Relaxed structures from a DFT study of Sb on N's site at the intrinsic stacking fault on (111) in BN (F-43m)

They can include metastable forms and reference structures, such as a clean host or a free molecule. Learned potentials proposed many of the starting structures, and made any amorphous part.

A guest at one site (B132N131Sb), relaxed in r2SCAN:
264
Lattice="7.6573 -4.4209 0 0 8.8419 0 0 0 22.9619" pbc="T T T"
B 3.831 -2.212 0.002
B 6.383 -2.212 0.006
B 0 -0.001 0.002
B 2.553 -0.001 0.002
B 5.107 -0.002 0.002
B 1.276 2.21 0.002
B 3.827 2.209 0.006
B 6.379 2.209 0.002
B 0 4.423 0.002
B 2.552 4.423 0.002
B 5.103 4.419 0.002
B 1.276 6.633 0.006
N 3.829 -2.211 1.559
N 6.382 -2.212 1.561
N 0 0 1.559
N 2.552 0 1.559
N 5.106 -0.001 1.559
N 1.276 2.21 1.559
N 3.827 2.209 1.561
N 6.38 2.21 1.559
N 0 4.421 1.559
N 2.553 4.421 1.559
N 5.104 4.42 1.559
N 1.276 6.632 1.561
B 5.105 -2.948 2.077
B 1.276 -0.737 2.077
B 3.829 -0.737 2.076
B 6.381 -0.737 2.077
B 0 1.473 2.077
B 2.552 1.473 2.077
B 5.105 1.473 2.077
B 1.276 3.684 2.076
B 3.828 3.684 2.077
B 6.381 3.684 2.076
B 0 5.895 2.077
B 2.553 5.895 2.077
N 5.105 -2.948 3.634
N 1.276 -0.737 3.634
N 3.829 -0.737 3.633
N 6.381 -0.737 3.634
N 0 1.473 3.634
N 2.552 1.473 3.634
N 5.105 1.473 3.634
N 1.276 3.684 3.633
N 3.829 3.684 3.634
N 6.381 3.684 3.633
N 0 5.894 3.634
N 2.553 5.894 3.634
B 6.381 -3.685 4.151
B 2.552 -1.474 4.151
B 5.105 -1.474 4.15
B 1.276 0.736 4.151
B 3.829 0.736 4.151
B 6.381 0.736 4.151
B 0 2.947 4.151
B 2.552 2.947 4.151
B 5.105 2.947 4.15
B 1.276 5.157 4.15
B 3.829 5.157 4.151
B 0 7.368 4.151
N 6.381 -3.684 5.707
N 2.552 -1.474 5.707
N 5.105 -1.474 5.707
N 1.276 0.736 5.708
N 3.829 0.737 5.707
N 6.381 0.736 5.707
N 0 2.947 5.707
N 2.553 2.947 5.707
N 5.105 2.947 5.707
N 1.276 5.157 5.707
N 3.829 5.157 5.707
N 0 7.368 5.707
B 3.828 -2.211 6.224
B 6.381 -2.211 6.224
B 0 0 6.225
B 2.552 0 6.225
B 5.105 0 6.224
B 1.276 2.21 6.225
B 3.829 2.21 6.224
B 6.381 2.21 6.224
B 0 4.42 6.224
B 2.553 4.42 6.224
B 5.105 4.421 6.224
B 1.276 6.63 6.224
N 6.38 -2.21 7.781
N 2.553 -0.001 7.781
N 5.105 0 7.781
N 1.276 2.211 7.781
N 3.83 2.211 7.781
N 6.382 2.21 7.781
N -0.001 4.42 7.781
N 2.553 4.42 7.781
N 5.105 4.421 7.781
N 1.276 6.63 7.781
N 3.828 6.631 7.781
N 0 8.841 7.781
B 5.103 -2.947 8.298
B 7.656 -2.947 8.298
B 3.829 -0.738 8.297
B 6.38 -0.736 8.298
B 2.554 1.474 8.298
B 5.106 1.474 8.298
B 1.276 3.685 8.297
B 3.83 3.684 8.298
B 6.38 3.683 8.297
B 0 5.893 8.298
B 2.552 5.893 8.298
B 1.276 8.103 8.298
N 7.654 -2.946 9.852
N 3.831 -0.739 9.853
N 6.379 -0.735 9.856
N 2.555 1.475 9.852
N 5.107 1.474 9.856
N 1.276 3.687 9.853
N 3.831 3.685 9.856
N 6.378 3.682 9.853
N -0.001 5.892 9.856
N 2.553 5.892 9.856
N 5.102 5.895 9.856
N 1.276 8.101 9.852
B 5.105 -1.474 10.381
B 7.656 -1.467 10.373
B 1.276 0.736 10.371
B 3.835 0.734 10.373
B 6.381 0.736 10.381
B 5.104 2.947 10.381
B 7.652 2.943 10.373
B 2.553 2.954 10.373
B 1.276 5.158 10.381
B 3.829 5.157 10.381
B 6.375 5.155 10.373
B 2.558 7.364 10.373
N 7.653 -1.461 11.938
N 1.276 0.736 11.928
N 3.842 0.733 11.938
N 7.648 2.937 11.938
N 2.557 2.96 11.938
N 6.367 5.154 11.938
N 2.562 7.358 11.938
N 5.105 -1.474 11.958
N 6.381 0.736 11.957
N 5.105 2.947 11.958
N 1.276 5.157 11.958
N 3.829 5.157 11.957
B 7.624 -2.928 12.435
B 2.586 1.493 12.435
B 1.276 8.066 12.435
B 3.83 -0.738 12.48
B 6.378 -0.733 12.484
B 5.11 1.474 12.484
B 7.655 1.468 12.484
B 1.276 3.685 12.48
B 3.832 3.688 12.484
B 6.38 3.683 12.48
B 2.555 5.889 12.484
B 5.099 5.895 12.484
N 7.611 -2.921 13.972
N 2.598 1.5 13.972
N 1.276 8.052 13.972
N 3.833 -0.74 14.065
N 6.377 -0.73 14.064
N 5.113 1.473 14.064
N 7.653 1.467 14.064
N 1.276 3.688 14.065
N 3.832 3.691 14.064
N 6.377 3.681 14.065
N 2.556 5.887 14.064
N 5.097 5.894 14.064
B 1.276 0.736 14.248
B 5.109 -1.477 14.598
B 7.651 -1.454 14.583
B 3.849 0.732 14.583
B 6.381 0.736 14.597
B 5.1 2.944 14.598
B 7.643 2.931 14.583
B 2.559 2.967 14.583
B 1.276 5.163 14.598
B 3.829 5.157 14.597
B 6.361 5.153 14.583
B 2.567 7.352 14.583
N 5.115 -1.48 16.17
N 7.616 -1.38 16.177
Sb 1.276 0.736 16.175
N 3.931 0.724 16.177
N 6.381 0.736 16.172
N 5.094 2.941 16.17
N 7.596 2.864 16.177
N 2.593 3.041 16.177
N 6.279 5.145 16.177
N 1.276 5.169 16.17
N 3.829 5.157 16.172
N 2.614 7.285 16.177
B 6.369 -2.204 16.704
B 5.155 -0.006 16.696
B 7.637 0.046 16.696
B 3.841 2.217 16.704
B 6.351 2.17 16.696
B 5.055 4.415 16.696
B 2.572 4.467 16.696
B 1.276 6.617 16.704
B 3.859 6.591 16.696
B 2.843 -0.168 16.825
B 1.276 2.546 16.825
B 7.367 4.253 16.825
N 6.383 -2.212 18.272
N 5.121 -0.008 18.281
N 7.656 0.018 18.281
N 3.827 2.209 18.272
N 6.366 2.2 18.281
N 2.554 4.439 18.281
N 5.088 4.413 18.281
N 1.276 6.633 18.272
N 3.844 6.621 18.281
N 2.616 -0.037 18.357
N 1.276 2.284 18.357
N 7.593 4.384 18.357
B 7.644 -2.94 18.818
B 3.862 -0.757 18.848
B 6.389 -0.733 18.8
B 2.566 1.481 18.818
B 5.104 1.464 18.8
B 7.65 1.478 18.8
B 1.276 3.722 18.848
B 3.821 3.688 18.8
B 6.348 3.664 18.848
B 2.56 5.899 18.8
B 5.105 5.885 18.8
B 1.276 8.089 18.818
N 7.654 -2.946 20.373
N 3.85 -0.749 20.392
N 6.387 -0.738 20.366
N 2.556 1.475 20.373
N 5.101 1.469 20.366
N 7.655 1.479 20.366
N 1.276 3.708 20.392
N 3.823 3.682 20.366
N 6.36 3.672 20.392
N 2.554 5.9 20.366
N 5.109 5.89 20.366
N 1.276 8.101 20.373
B 2.558 -1.476 20.892
B 5.115 -1.48 20.896
B 1.276 0.736 20.886
B 3.833 0.733 20.892
B 6.381 0.736 20.883
B 5.094 2.941 20.896
B 7.652 2.945 20.892
B 0.001 2.953 20.892
B 2.551 2.953 20.892
B 1.276 5.169 20.896
B 3.829 5.157 20.883
B 6.376 5.154 20.892
N 2.553 -1.474 22.448
N 1.276 0.736 22.444
N 3.829 0.736 22.448
N 6.381 0.736 22.443
N 0 2.948 22.448
N 2.552 2.948 22.448
N 7.656 2.947 22.448
N 3.829 5.157 22.443
N 6.38 5.157 22.448
N 5.111 -1.478 22.451
N 5.099 2.943 22.451
N 1.276 5.165 22.451

A guest at one site (B132N131Sb), relaxed in r2SCAN:
264
Lattice="7.6573 -4.4209 0 0 8.8419 0 0 0 22.9619" pbc="T T T"
B 2.842 -0.167 0.113
B 1.276 2.545 0.113
B 7.367 4.254 0.113
N 6.383 -2.211 1.563
N 2.615 -0.036 1.645
N 5.121 -0.007 1.572
N 7.656 0.018 1.572
N 3.827 2.21 1.563
N 6.366 2.2 1.572
N 1.276 2.284 1.645
N 2.554 4.439 1.572
N 5.088 4.414 1.572
N 7.594 4.385 1.645
N 1.276 6.634 1.563
N 3.843 6.621 1.572
B 7.644 -2.939 2.108
B 3.862 -0.756 2.137
B 6.389 -0.733 2.091
B 2.566 1.482 2.108
B 5.104 1.465 2.091
B 7.65 1.479 2.091
B 1.276 3.723 2.137
B 3.821 3.688 2.091
B 6.348 3.665 2.137
B 2.56 5.9 2.091
B 5.105 5.886 2.091
B 1.276 8.09 2.108
N 7.654 -2.945 3.663
N 3.849 -0.748 3.682
N 6.387 -0.738 3.656
N 2.555 1.476 3.663
N 5.101 1.47 3.656
N 7.655 1.479 3.656
N 1.276 3.708 3.682
N 3.823 3.683 3.656
N 6.36 3.673 3.682
N 2.554 5.9 3.656
N 5.109 5.891 3.656
N 1.276 8.102 3.663
B 2.558 -1.475 4.182
B 5.115 -1.479 4.186
B 1.276 0.737 4.176
B 3.833 0.733 4.182
B 6.381 0.737 4.173
B 5.094 2.942 4.186
B 7.652 2.945 4.182
B 0.001 2.953 4.182
B 2.551 2.953 4.182
B 1.276 5.17 4.186
B 3.829 5.158 4.173
B 6.376 5.154 4.182
N 2.553 -1.474 5.739
N 5.111 -1.477 5.741
N 1.276 0.737 5.735
N 3.829 0.736 5.739
N 6.381 0.737 5.734
N 0 2.949 5.739
N 2.552 2.949 5.739
N 5.099 2.944 5.741
N 7.656 2.947 5.739
N 1.276 5.165 5.741
N 3.829 5.158 5.734
N 6.38 5.157 5.739
B 3.83 -2.211 6.254
B 6.383 -2.211 6.258
B 0 0 6.254
B 2.553 0 6.254
B 5.106 -0.001 6.254
B 1.276 2.211 6.254
B 3.827 2.21 6.258
B 6.379 2.21 6.254
B 0 4.423 6.254
B 2.552 4.423 6.254
B 5.103 4.42 6.254
B 1.276 6.634 6.258
N 3.829 -2.211 7.811
N 6.382 -2.211 7.814
N 0 0 7.811
N 2.552 0 7.811
N 5.105 0 7.811
N 1.276 2.211 7.811
N 3.827 2.21 7.814
N 6.38 2.21 7.811
N 0 4.422 7.811
N 2.552 4.422 7.811
N 5.104 4.421 7.811
N 1.276 6.633 7.814
B 5.105 -2.947 8.329
B 1.276 -0.736 8.329
B 3.829 -0.737 8.328
B 6.381 -0.737 8.329
B 0 1.474 8.329
B 2.552 1.474 8.329
B 5.104 1.474 8.329
B 1.276 3.685 8.328
B 3.828 3.684 8.329
B 6.381 3.684 8.328
B 0 5.895 8.329
B 2.552 5.895 8.329
N 5.105 -2.947 9.885
N 1.276 -0.736 9.886
N 3.829 -0.737 9.885
N 6.381 -0.736 9.885
N 0 1.474 9.886
N 2.552 1.474 9.886
N 5.105 1.474 9.885
N 1.276 3.684 9.885
N 3.828 3.684 9.885
N 6.381 3.684 9.885
N 0 5.895 9.885
N 2.552 5.895 9.885
B 6.381 -3.684 10.407
B 2.552 -1.473 10.407
B 5.105 -1.473 10.407
B 1.276 0.737 10.408
B 3.829 0.737 10.407
B 6.381 0.737 10.407
B 0 2.948 10.407
B 2.552 2.948 10.407
B 5.105 2.948 10.407
B 1.276 5.158 10.407
B 3.829 5.158 10.407
B 0 7.369 10.407
N 6.381 -3.684 11.976
N 2.552 -1.474 11.976
N 5.105 -1.473 11.976
N 1.276 0.737 11.977
N 3.829 0.737 11.976
N 6.381 0.737 11.976
N 0 2.948 11.976
N 2.553 2.948 11.976
N 5.105 2.948 11.976
N 1.276 5.158 11.976
N 3.829 5.158 11.976
N 0 7.368 11.976
B 5.104 -2.947 12.501
B 1.276 -0.737 12.501
B 3.828 -0.736 12.501
B 6.381 -0.736 12.501
B 0 1.474 12.501
B 2.552 1.474 12.501
B 5.105 1.474 12.501
B 1.276 3.684 12.501
B 3.829 3.685 12.501
B 6.381 3.685 12.501
B 0 5.894 12.501
B 2.552 5.894 12.501
N 5.104 -2.946 14.07
N 1.276 -0.737 14.069
N 3.827 -0.736 14.068
N 6.38 -0.736 14.07
N -0.001 1.474 14.069
N 2.553 1.474 14.069
N 5.106 1.475 14.07
N 1.276 3.683 14.068
N 3.83 3.685 14.07
N 6.382 3.685 14.068
N 0 5.893 14.07
N 2.552 5.893 14.07
B 6.38 -3.683 14.589
B 5.101 -1.471 14.589
B 7.656 -1.473 14.589
B 1.276 0.737 14.59
B 3.83 0.738 14.589
B 6.381 0.737 14.592
B 2.553 2.948 14.589
B 5.108 2.95 14.589
B 1.276 5.154 14.589
B 3.829 5.158 14.592
B 0 7.367 14.589
B 2.552 7.367 14.589
N 6.378 -3.682 16.144
N 5.099 -1.47 16.143
N 7.654 -1.472 16.144
N 1.276 0.737 16.145
N 3.831 0.739 16.144
N 2.555 2.949 16.144
N 5.111 2.951 16.143
N 1.276 5.151 16.143
N 0 7.365 16.144
N 2.552 7.365 16.144
N 6.381 0.737 16.151
N 3.829 5.158 16.151
B 6.371 -2.204 16.656
B 2.555 -0.001 16.66
B 5.103 0.002 16.667
B 7.656 -0.002 16.667
B 1.276 2.214 16.66
B 3.839 2.217 16.656
B 6.384 2.211 16.667
B 2.553 4.419 16.667
B 5.106 4.423 16.667
B 7.654 4.419 16.66
B 1.276 6.62 16.656
B 3.826 6.632 16.667
N 6.361 -2.199 18.203
N 2.559 -0.004 18.212
N 5.103 0.004 18.232
N 7.655 -0.003 18.232
N 1.276 2.219 18.212
N 3.849 2.222 18.203
N 6.385 2.21 18.232
N 2.555 4.418 18.232
N 5.106 4.425 18.232
N 7.65 4.417 18.212
N 1.276 6.609 18.203
N 3.825 6.631 18.232
B 5.099 -2.943 18.748
B 7.625 -2.928 18.704
B 3.828 -0.736 18.749
B 6.374 -0.733 18.748
B 2.585 1.493 18.704
B 5.111 1.478 18.748
B 1.276 3.684 18.749
B 3.835 3.688 18.748
B 6.382 3.685 18.749
B 0 5.887 18.748
B 2.552 5.887 18.748
B 1.276 8.068 18.704
N 7.61 -2.92 20.226
N 2.6 1.501 20.226
N 1.276 8.051 20.226
N 3.831 -0.738 20.323
N 6.375 -0.731 20.318
N 5.112 1.476 20.318
N 7.656 1.466 20.318
N 1.276 3.688 20.323
N 3.835 3.69 20.318
N 6.378 3.683 20.323
N 2.554 5.887 20.318
N 5.097 5.897 20.318
B 1.276 0.737 20.491
B 7.649 -1.453 20.835
B 3.85 0.734 20.835
B 6.381 0.737 20.846
B 7.643 2.931 20.835
B 2.56 2.968 20.835
B 3.829 5.158 20.846
B 6.359 5.155 20.835
B 2.566 7.352 20.835
B 5.108 -1.475 20.851
B 5.102 2.946 20.851
B 1.276 5.162 20.851
N 5.115 -1.479 22.423
N 7.616 -1.379 22.431
Sb 1.276 0.737 22.421
N 3.931 0.726 22.431
N 6.381 0.737 22.424
N 5.095 2.942 22.423
N 7.596 2.864 22.431
N 2.594 3.042 22.431
N 6.278 5.147 22.431
N 1.276 5.17 22.423
N 3.829 5.158 22.424
N 2.613 7.285 22.431
B 5.155 -0.005 22.949
B 7.637 0.046 22.949
B 6.351 2.17 22.949
B 5.055 4.416 22.949
B 2.573 4.467 22.949
B 3.858 6.591 22.949
B 6.368 -2.203 22.958
B 3.842 2.218 22.958
B 1.276 6.617 22.958

A guest at one site (B132N131Sb), relaxed in r2SCAN:
264
Lattice="7.6573 -4.4209 0 0 8.8419 0 0 0 22.9619" pbc="T T T"
N 3.839 -2.217 1.545
Sb 0.001 0 1.543
N 5.106 0 1.546
N 3.819 2.204 1.545
N 0.001 4.432 1.545
N 2.553 4.421 1.546
N 6.34 -2.117 1.552
N 2.656 -0.011 1.553
N 6.321 2.127 1.552
N 1.318 2.304 1.552
N 5.003 4.41 1.553
N 1.338 6.548 1.553
B 5.093 -2.94 2.079
B 3.879 -0.743 2.071
B 6.362 -0.691 2.071
B 5.076 1.433 2.071
B 2.566 1.481 2.079
B 1.297 3.73 2.071
B 3.779 3.678 2.071
B 0.001 5.879 2.079
B 2.583 5.854 2.071
B 1.567 -0.904 2.197
B 0.001 1.808 2.197
B 6.092 3.516 2.197
N 5.107 -2.949 3.647
N 2.551 1.472 3.647
N 0.001 5.896 3.647
N 1.34 -0.774 3.729
N 3.846 -0.745 3.656
N 6.38 -0.719 3.656
N 0.001 1.546 3.729
N 5.091 1.463 3.656
N 6.319 3.647 3.729
N 1.279 3.702 3.656
N 3.813 3.676 3.656
N 2.568 5.884 3.656
B 6.368 -3.677 4.191
B 2.586 -1.493 4.221
B 5.113 -1.47 4.174
B 1.29 0.744 4.191
B 3.829 0.728 4.174
B 6.374 0.741 4.174
B 5.073 2.928 4.221
B 0.001 2.985 4.221
B 2.545 2.951 4.174
B 3.83 5.149 4.174
B 1.284 5.162 4.174
B 0.001 7.352 4.191
N 6.379 -3.683 5.746
N 5.111 -1.475 5.74
N 1.28 0.738 5.746
N 3.826 0.732 5.74
N 6.38 0.742 5.74
N 2.548 2.946 5.74
N 1.279 5.163 5.74
N 3.833 5.153 5.74
N 0.001 7.364 5.746
N 2.574 -1.486 5.766
N 5.085 2.935 5.766
N 0.001 2.971 5.766
B 3.84 -2.217 6.27
B 6.383 -2.205 6.266
B 0.001 0 6.259
B 2.558 -0.004 6.266
B 5.106 0 6.257
B 1.276 2.216 6.266
B 3.819 2.204 6.27
B 6.376 2.208 6.266
B 0.001 4.433 6.27
B 2.553 4.421 6.257
B 5.101 4.417 6.266
B 1.282 6.629 6.266
N 3.835 -2.214 7.825
N 6.382 -2.21 7.822
N 0.001 0 7.818
N 2.554 -0.001 7.822
N 5.106 0 7.818
N 1.277 2.211 7.822
N 3.823 2.207 7.825
N 6.381 2.21 7.822
N 0.001 4.428 7.825
N 2.553 4.421 7.817
N 5.105 4.42 7.822
N 1.278 6.631 7.822
B 5.107 -2.949 8.342
B 1.277 -0.737 8.338
B 3.831 -0.738 8.338
B 6.382 -0.735 8.338
B 0.001 1.474 8.338
B 2.551 1.472 8.342
B 5.104 1.472 8.338
B 1.277 3.686 8.338
B 3.828 3.683 8.338
B 6.381 3.684 8.338
B 0.001 5.896 8.342
B 2.555 5.893 8.338
N 5.107 -2.948 9.897
N 1.277 -0.737 9.895
N 3.83 -0.737 9.895
N 6.382 -0.736 9.895
N 0.001 1.473 9.895
N 2.552 1.473 9.897
N 5.105 1.473 9.895
N 1.277 3.685 9.895
N 3.829 3.684 9.895
N 6.382 3.684 9.895
N 0.001 5.896 9.897
N 2.554 5.894 9.895
B 6.382 -3.685 10.417
B 2.553 -1.474 10.416
B 5.106 -1.474 10.417
B 1.277 0.736 10.417
B 3.829 0.736 10.417
B 6.382 0.737 10.417
B 0.001 2.947 10.416
B 2.553 2.947 10.417
B 5.105 2.947 10.416
B 1.277 5.158 10.417
B 3.83 5.157 10.417
B 0.001 7.368 10.418
N 6.382 -3.685 11.986
N 2.553 -1.474 11.985
N 5.106 -1.474 11.986
N 1.277 0.736 11.986
N 3.829 0.736 11.986
N 6.382 0.737 11.986
N 0.001 2.947 11.985
N 2.553 2.947 11.986
N 5.106 2.947 11.985
N 1.277 5.157 11.986
N 3.829 5.157 11.986
N 0.001 7.368 11.986
B 5.106 -2.948 12.511
B 1.277 -0.737 12.511
B 3.829 -0.737 12.511
B 6.382 -0.737 12.511
B 0.001 1.473 12.511
B 2.553 1.473 12.511
B 5.106 1.473 12.511
B 1.277 3.684 12.511
B 3.829 3.684 12.511
B 6.382 3.684 12.511
B 0.001 5.894 12.511
B 2.553 5.894 12.511
N 5.105 -2.947 14.079
N 1.277 -0.737 14.079
N 3.829 -0.737 14.079
N 6.382 -0.737 14.079
N 0.001 1.473 14.079
N 2.553 1.474 14.079
N 5.106 1.473 14.079
N 1.277 3.684 14.079
N 3.829 3.684 14.079
N 6.382 3.684 14.079
N 0.001 5.894 14.079
N 2.553 5.894 14.079
B 6.382 -3.684 14.6
B 2.553 -1.474 14.599
B 5.105 -1.474 14.6
B 1.277 0.737 14.6
B 3.83 0.737 14.6
B 6.382 0.736 14.6
B 0.001 2.946 14.599
B 2.554 2.947 14.6
B 5.106 2.947 14.599
B 1.277 5.157 14.6
B 3.829 5.158 14.6
B 0.001 7.368 14.6
N 6.381 -3.684 16.155
N 2.552 -1.473 16.153
N 5.104 -1.473 16.156
N 1.277 0.737 16.155
N 3.83 0.737 16.156
N 6.382 0.735 16.156
N 0.001 2.946 16.153
N 2.554 2.948 16.156
N 5.107 2.948 16.153
N 1.277 5.156 16.156
N 3.828 5.158 16.156
N 0.001 7.367 16.155
B 3.826 -2.209 16.672
B 6.381 -2.21 16.672
B 0.001 0 16.673
B 2.554 0 16.672
B 5.106 0 16.675
B 1.278 2.211 16.672
B 3.833 2.212 16.672
B 6.382 2.209 16.672
B 0.001 4.417 16.672
B 2.553 4.421 16.675
B 5.105 4.421 16.672
B 1.277 6.63 16.672
N 3.823 -2.207 18.227
N 6.379 -2.209 18.228
N 0.001 0 18.23
N 2.556 0.002 18.228
N 5.106 0 18.235
N 1.28 2.212 18.228
N 3.835 2.214 18.227
N 6.382 2.207 18.228
N 0.001 4.414 18.227
N 2.553 4.421 18.235
N 5.103 4.422 18.228
N 1.277 6.628 18.228
B 5.095 -2.942 18.739
B 1.28 -0.739 18.744
B 0.001 1.477 18.744
B 2.564 1.479 18.739
B 6.379 3.682 18.744
B 0.001 5.882 18.739
B 3.828 -0.735 18.751
B 6.381 -0.74 18.751
B 5.108 1.474 18.751
B 1.278 3.681 18.751
B 3.831 3.686 18.751
B 2.55 5.895 18.751
N 5.085 -2.936 20.287
N 1.284 -0.741 20.296
N 3.828 -0.734 20.316
N 6.379 -0.74 20.316
N 0.001 1.481 20.296
N 2.573 1.485 20.287
N 5.109 1.473 20.316
N 1.279 3.681 20.316
N 3.831 3.687 20.316
N 6.375 3.68 20.296
N 0.001 5.871 20.287
N 2.549 5.894 20.316
B 6.349 -3.666 20.788
B 2.553 -1.474 20.833
B 5.099 -1.471 20.832
B 3.836 0.741 20.832
B 6.382 0.729 20.832
B 1.31 0.755 20.788
B 0.001 2.946 20.833
B 5.106 2.947 20.833
B 2.56 2.95 20.832
B 1.277 5.15 20.832
B 3.823 5.161 20.832
B 0.001 7.33 20.788
N 6.335 -3.657 22.31
N 1.324 0.764 22.31
N 0.001 7.313 22.31
N 2.556 -1.476 22.407
N 5.1 -1.469 22.402
N 3.837 0.739 22.402
N 6.38 0.729 22.402
N 5.103 2.945 22.407
N 0.001 2.95 22.407
N 2.559 2.952 22.402
N 1.279 5.15 22.402
N 3.822 5.16 22.402
B 0.001 0 22.575
B 3.832 -2.213 22.935
B 6.374 -2.19 22.919
B 2.575 -0.004 22.919
B 5.106 0 22.93
B 1.285 2.231 22.919
B 3.826 2.208 22.935
B 6.368 2.193 22.919
B 0.001 4.424 22.935
B 2.553 4.421 22.93
B 5.084 4.417 22.919
B 1.291 6.614 22.919
